Relaxed crystal structures

Be5Se4S (I-4m2), relaxed in r2SCAN+rVV10:
{"group": "I-4m2", "cell": {"a": 3.6, "c": 25.438}, "sites": [["Be", "2a", 0, 0, 0], ["Be", "4e", 0, 0, 0.2042], ["Be", "4e", 0, 0, 0.3979], ["Se", "4f", 0, 0.5, 0.051], ["Se", "4f", 0, 0.5, 0.653], ["S", "2c", 0, 0.5, 0.25]]}

Be5Se4S (I-4), relaxed in r2SCAN+rVV10:
{"group": "I-4", "cell": {"a": 8.047, "c": 5.089}, "sites": [["Be", "2c", 0, 0.5, 0.25], ["Be", "8g", 0.1933, 0.0965, 0.2393], ["Se", "8g", 0.3995, 0.2021, -0.0001], ["S", "2a", 0, 0, 0]]}

Be5Se4S (R3m), relaxed in r2SCAN+rVV10:
{"group": "R3m", "cell": {"a": 3.601, "c": 88.156}, "sites": [["S", "3a", 0, 0, 0], ["Be", "3a", 0, 0, 0.0239], ["Se", "3a", 0, 0, 0.0977], ["Be", "3a", 0, 0, 0.1229], ["Se", "3a", 0, 0, 0.1992], ["Be", "3a", 0, 0, 0.2244], ["Se", "3a", 0, 0, 0.3007], ["Be", "3a", 0, 0, 0.3261], ["Se", "3a", 0, 0, 0.3972], ["Be", "3a", 0, 0, 0.4224], ["Se", "3a", 0, 0, 0.4987], ["Be", "3a", 0, 0, 0.5239], ["Se", "3a", 0, 0, 0.6002], ["Be", "3a", 0, 0, 0.6255], ["S", "3a", 0, 0, 0.698], ["Be", "3a", 0, 0, 0.7218], ["Se", "3a", 0, 0, 0.7982], ["Be", "3a", 0, 0, 0.8234], ["Se", "3a", 0, 0, 0.8997], ["Be", "3a", 0, 0, 0.925]]}

Be5Se4S (P-4m2), relaxed in r2SCAN+rVV10:
{"group": "P-4m2", "cell": {"a": 3.601, "c": 50.847}, "sites": [["Be", "1a", 0, 0, 0], ["Se", "2g", 0, 0.5, 0.0255], ["Be", "2f", 0.5, 0.5, 0.051], ["Se", "2g", 0, 0.5, 0.9235], ["Be", "2e", 0, 0, 0.1021], ["Se", "2g", 0, 0.5, 0.1276], ["Be", "2f", 0.5, 0.5, 0.1531], ["Se", "2g", 0, 0.5, 0.8214], ["Be", "2e", 0, 0, 0.2041], ["Se", "2g", 0, 0.5, 0.2297], ["Be", "2f", 0.5, 0.5, 0.2552], ["Se", "2g", 0, 0.5, 0.7193], ["Be", "2e", 0, 0, 0.3062], ["Se", "2g", 0, 0.5, 0.3317], ["Be", "2f", 0.5, 0.5, 0.3573], ["Se", "2g", 0, 0.5, 0.6172], ["Be", "2e", 0, 0, 0.4084], ["S", "2g", 0, 0.5, 0.4312], ["Be", "2f", 0.5, 0.5, 0.4542], ["S", "2g", 0, 0.5, 0.5229], ["Be", "1d", 0, 0, 0.5]]}

Be5Se4S (R3m), relaxed in r2SCAN+rVV10:
{"group": "R3m", "cell": {"a": 3.601, "c": 176.31}, "sites": [["S", "3a", 0, 0, 0], ["Be", "3a", 0, 0, 0.0119], ["S", "3a", 0, 0, 0.0469], ["Be", "3a", 0, 0, 0.0588], ["Se", "3a", 0, 0, 0.097], ["Be", "3a", 0, 0, 0.1097], ["Se", "3a", 0, 0, 0.1478], ["Be", "3a", 0, 0, 0.1604], ["Se", "3a", 0, 0, 0.1986], ["Be", "3a", 0, 0, 0.2112], ["Se", "3a", 0, 0, 0.2493], ["Be", "3a", 0, 0, 0.262], ["Se", "3a", 0, 0, 0.3001], ["Be", "3a", 0, 0, 0.3127], ["S", "3a", 0, 0, 0.349], ["Be", "3a", 0, 0, 0.3609], ["Se", "3a", 0, 0, 0.3965], ["Be", "3a", 0, 0, 0.4091], ["Se", "3a", 0, 0, 0.4473], ["Be", "3a", 0, 0, 0.4599], ["Se", "3a", 0, 0, 0.4981], ["Be", "3a", 0, 0, 0.5107], ["Se", "3a", 0, 0, 0.5488], ["Be", "3a", 0, 0, 0.5615], ["Se", "3a", 0, 0, 0.5996], ["Be", "3a", 0, 0, 0.6122], ["Se", "3a", 0, 0, 0.6504], ["Be", "3a", 0, 0, 0.663], ["S", "3a", 0, 0, 0.6979], ["Be", "3a", 0, 0, 0.7099], ["Se", "3a", 0, 0, 0.7468], ["Be", "3a", 0, 0, 0.7594], ["Se", "3a", 0, 0, 0.7975], ["Be", "3a", 0, 0, 0.8102], ["Se", "3a", 0, 0, 0.8483], ["Be", "3a", 0, 0, 0.8609], ["Se", "3a", 0, 0, 0.8991], ["Be", "3a", 0, 0, 0.9117], ["Se", "3a", 0, 0, 0.9498], ["Be", "3a", 0, 0, 0.9625]]}

Be5Se4S (P3m1), relaxed in r2SCAN+rVV10:
{"group": "P3m1", "cell": {"a": 3.601, "c": 88.159}, "sites": [["S", "1a", 0, 0, 0], ["Be", "1a", 0, 0, 0.0239], ["S", "1b", "1/3", "2/3", 0.0313], ["Be", "1b", "1/3", "2/3", 0.0552], ["S", "1c", "2/3", "1/3", 0.0626], ["Be", "1c", "2/3", "1/3", 0.0865], ["S", "1a", 0, 0, 0.0938], ["Be", "1a", 0, 0, 0.1177], ["S", "1b", "1/3", "2/3", 0.1251], ["Be", "1b", "1/3", "2/3", 0.149], ["S", "1c", "2/3", "1/3", 0.1564], ["Be", "1c", "2/3", "1/3", 0.1802], ["Se", "1a", 0, 0, 0.1889], ["Be", "1a", 0, 0, 0.2142], ["Se", "1b", "1/3", "2/3", 0.2228], ["Be", "1b", "1/3", "2/3", 0.248], ["Se", "1c", "2/3", "1/3", 0.2566], ["Be", "1c", "2/3", "1/3", 0.2819], ["Se", "1a", 0, 0, 0.2905], ["Be", "1a", 0, 0, 0.3157], ["Se", "1b", "1/3", "2/3", 0.3243], ["Be", "1b", "1/3", "2/3", 0.3496], ["Se", "1c", "2/3", "1/3", 0.3582], ["Be", "1c", "2/3", "1/3", 0.3834], ["Se", "1a", 0, 0, 0.392], ["Be", "1a", 0, 0, 0.4173], ["Se", "1b", "1/3", "2/3", 0.4258], ["Be", "1b", "1/3", "2/3", 0.4511], ["Se", "1c", "2/3", "1/3", 0.4597], ["Be", "1c", "2/3", "1/3", 0.4849], ["Se", "1a", 0, 0, 0.4935], ["Be", "1a", 0, 0, 0.5188], ["Se", "1b", "1/3", "2/3", 0.5274], ["Be", "1b", "1/3", "2/3", 0.5526], ["Se", "1c", "2/3", "1/3", 0.5612], ["Be", "1c", "2/3", "1/3", 0.5865], ["Se", "1a", 0, 0, 0.5951], ["Be", "1a", 0, 0, 0.6203], ["Se", "1b", "1/3", "2/3", 0.6289], ["Be", "1b", "1/3", "2/3", 0.6542], ["Se", "1c", "2/3", "1/3", 0.6628], ["Be", "1c", "2/3", "1/3", 0.688], ["Se", "1a", 0, 0, 0.6966], ["Be", "1a", 0, 0, 0.7219], ["Se", "1b", "1/3", "2/3", 0.7305], ["Be", "1b", "1/3", "2/3", 0.7557], ["Se", "1c", "2/3", "1/3", 0.7643], ["Be", "1c", "2/3", "1/3", 0.7896], ["Se", "1a", 0, 0, 0.7981], ["Be", "1a", 0, 0, 0.8234], ["Se", "1b", "1/3", "2/3", 0.832], ["Be", "1b", "1/3", "2/3", 0.8573], ["Se", "1c", "2/3", "1/3", 0.8658], ["Be", "1c", "2/3", "1/3", 0.8911], ["Se", "1a", 0, 0, 0.8997], ["Be", "1a", 0, 0, 0.925], ["Se", "1b", "1/3", "2/3", 0.9335], ["Be", "1b", "1/3", "2/3", 0.9588], ["Se", "1c", "2/3", "1/3", 0.9674], ["Be", "1c", "2/3", "1/3", 0.9927]]}
